Relaxed crystal structures

MgTi2O4 (Fd-3m), no spin, relaxed in r2SCAN:
{"group": "Fd-3m", "origin": 2, "cell": {"a": 8.454}, "sites": [["Mg", "8a", 0.125, 0.125, 0.125], ["Ti", "16d", 0.5, 0.5, 0.5], ["O", "32e", 0.2583, 0.2583, 0.2583]]}

ScTi3O6 (Ia-3), relaxed in r2SCAN:
{"group": "Ia-3", "cell": {"a": 9.591}, "sites": [["Sc", "8b", 0.25, 0.25, 0.25], ["Ti", "24d", 0.9664, 0, 0.25], ["O", "48e", 0.3969, 0.1524, 0.3812]]}

Ti4O5N (I212121), relaxed in r2SCAN:
{"group": "I2_12_12_1", "cell": {"a": 9.447, "b": 9.508, "c": 9.458}, "sites": [["Ti", "8d", 0.2611, 0.2444, 0.2552], ["Ti", "4a", 0.9627, 0, 0.25], ["Ti", "4a", 0.4605, 0, 0.25], ["Ti", "4b", 0.25, 0.9536, 0], ["Ti", "4b", 0.25, 0.4642, 0], ["Ti", "4c", 0, 0.25, 0.9659], ["Ti", "4c", 0, 0.25, 0.4672], ["N", "8d", 0.3944, 0.1525, 0.3866], ["O", "8d", 0.6085, 0.8452, 0.6201], ["O", "8d", 0.3814, 0.3942, 0.1563], ["O", "8d", 0.6175, 0.6099, 0.8326], ["O", "8d", 0.1534, 0.3808, 0.3944], ["O", "8d", 0.842, 0.6217, 0.6051]]}
